Relaxed surfaces of BaIrGa3 (Imma)

Miller indices refer to the conventional cell with roughly a = 6.4 Å, b = 9.8 Å, c = 7.3 Å. A slab's termination, or an adsorbate's site, needn't be the most stable one. Unless it was free, the lattice is the bulk crystal's, which may come from another functional.

A (101) slab (6 Ba, 18 Ga and 6 Ir atoms), relaxed in r2SCAN with the first 10 atoms held:
30
Lattice="6.8335 0 0 -0.067 6.8331 0 0 0 28.5258" pbc="T T F"
Ba 3.23 6.713 12.653
Ga 6.724 0.618 13.11
Ga 4.003 3.313 13.11
Ba 0.596 4.052 13.567
Ga 5.302 1.904 15.101
Ir 0.51 0.515 15.487
Ga 2.566 1.862 15.487
Ir 3.893 3.931 15.487
Ga 5.22 6.001 15.487
Ga 2.484 5.959 15.872
Ba 6.375 2.988 7.749
Ga 2.834 3.588 8.327
Ga 0.11 6.286 8.327
Ba 3.556 0.14 8.542
Ga 1.434 4.898 10.177
Ga 1.604 2.247 10.511
Ga 5.615 5.043 10.511
Ir 0.212 0.274 10.78
Ir 3.655 3.631 10.78
Ga 5.482 2.086 10.893
Ba 0.44 3.895 17.676
Ga 0.856 0.482 17.887
Ga 3.857 4.277 17.887
Ba 4.3 0.892 18.287
Ir 0.739 0.765 20.19
Ir 4.141 4.163 20.19
Ga 2.366 5.84 20.589
Ga 2.391 2.509 20.656
Ga 5.907 2.514 20.707
Ga 5.869 5.832 20.656

A (101) slab (12 Ba, 36 Ga and 12 Ir atoms), relaxed in r2SCAN with the first 26 atoms held:
60
Lattice="6.8335 0 0 0.1339 13.6662 0 0 0 30.06" pbc="T T F"
Ba 6.748 3.537 12.653
Ba 6.815 10.37 12.653
Ga 0.62 0.104 13.11
Ga 3.341 2.798 13.11
Ga 0.686 6.937 13.11
Ga 3.407 9.631 13.11
Ba 4.113 6.198 13.567
Ba 4.18 13.031 13.567
Ga 1.919 1.512 15.101
Ga 1.986 8.345 15.101
Ga 6.016 1.554 15.487
Ir 3.96 2.902 15.487
Ga 1.904 4.249 15.487
Ir 0.577 6.318 15.487
Ga 6.083 8.388 15.487
Ir 4.027 9.735 15.487
Ga 1.971 11.082 15.487
Ir 0.644 13.151 15.487
Ga 6.001 4.291 15.872
Ga 6.068 11.124 15.872
Ba 3.874 6.439 17.407
Ba 3.941 13.272 17.407
Ga 4.58 3.005 17.864
Ga 0.467 5.7 17.864
Ga 4.647 9.838 17.864
Ga 0.534 12.533 17.864
Ba 3.018 7.36 7.763
Ga 6.311 6.673 8.321
Ga 3.502 10.933 8.337
Ga 3.653 4.126 8.362
Ba 0.313 3.137 8.516
Ga 3.172 13.63 8.457
Ba 0.118 10.221 8.568
Ga 5.006 5.358 10.225
Ga 4.983 12.242 10.265
Ga 4.99 1.229 10.508
Ga 5.079 8.047 10.521
Ga 2.23 12.065 10.506
Ga 2.259 5.258 10.553
Ga 2.113 1.294 10.697
Ir 3.629 3.234 10.798
Ir 0.321 6.676 10.771
Ir 3.709 10.048 10.783
Ir 0.258 13.499 10.842
Ga 2.158 8.217 10.896
Ba 1.159 9.177 18.22
Ba 1.089 2.355 18.267
Ir 4.352 2.496 20.148
Ir 0.977 5.946 20.163
Ir 4.418 9.32 20.193
Ga 5.945 11.258 20.211
Ir 1.058 12.739 20.171
Ga 5.901 7.413 20.446
Ga 6.018 4.267 20.549
Ga 2.932 11.246 20.466
Ga 2.723 0.714 20.625
Ga 5.974 0.726 20.591
Ga 2.746 4.294 20.574
Ga 2.856 7.454 20.563
Ba 0.82 9.505 22.375

A (010) slab (6 Ba, 18 Ga and 6 Ir atoms), relaxed in r2SCAN with the first 10 atoms held:
30
Lattice="6.2666 0 0 0 7.2943 0 0 0 28.4521" pbc="T T F"
Ga 0 0.592 12.756
Ga 3.133 3.055 12.756
Ba 0 4.348 12.756
Ba 3.133 6.593 12.756
Ga 1.567 1.824 14.67
Ga 4.7 1.824 14.67
Ir 0 0 15.183
Ir 3.133 3.647 15.183
Ga 1.567 5.471 15.697
Ga 4.7 5.471 15.697
Ba 3.133 0.469 7.756
Ba 0 3.178 7.756
Ga 3.133 4.294 7.836
Ga 0 6.647 7.836
Ga 1.567 5.471 9.763
Ga 4.7 5.471 9.763
Ir 0 0.017 10.383
Ir 3.133 3.63 10.383
Ga 1.567 1.824 10.607
Ga 4.7 1.824 10.607
Ga 3.133 4.183 17.624
Ga 0 6.758 17.624
Ba 3.133 0.568 17.651
Ba 0 3.079 17.651
Ir 0 0.035 19.909
Ir 3.133 3.613 19.909
Ga 1.567 5.471 20.259
Ga 4.7 5.471 20.259
Ga 1.567 1.824 20.474
Ga 4.7 1.824 20.474

A (211) slab (8 Ba, 24 Ga and 8 Ir atoms), relaxed in r2SCAN with the first 16 atoms held:
40
Lattice="6.8335 0 0 -3.0073 11.7673 0 0 0 26.3746" pbc="T T F"
Ba 0.596 4.851 11.149
Ir 0.443 8.642 11.574
Ba 3.297 0.665 11.999
Ga -0.11 1.526 12.118
Ga -1.613 7.409 12.118
Ga 2.484 7.527 12.488
Ir 3.893 5.516 12.954
Ga 5.302 3.506 13.42
Ga 2.566 3.623 13.79
Ga 1.062 9.507 13.79
Ba -2.345 10.368 13.91
Ir 0.51 2.391 14.334
Ba 0.357 6.182 14.759
Ga 5.287 1.159 14.879
Ga 3.783 7.042 14.879
Ga 2.551 1.276 15.248
Ga 1.302 3.997 7.912
Ga 5.579 4.046 7.972
Ba 0.489 11.002 8.195
Ga 3.847 10.093 8.358
Ir 3.427 3.226 8.885
Ba 3.29 6.866 8.893
Ga -0.199 7.906 9.241
Ga 1.437 1.796 9.274
Ga 5.402 1.818 9.378
Ir 0.01 0.058 10.226
Ga -1.658 9.677 10.619
Ga 2.483 9.839 10.895
Ga 3.98 4.091 11.004
Ir 0.94 10.987 15.672
Ga 1.314 3.259 16.533
Ga 2.482 9.47 16.624
Ga -0.58 9.449 16.682
Ba 4.609 4.141 16.908
Ir 4.355 8.052 16.925
Ga 3.884 0.956 17.54
Ba 0.435 0.358 17.798
Ir 0.882 5.177 17.856
Ga 2.476 6.876 17.854
Ga -0.661 6.947 18.062
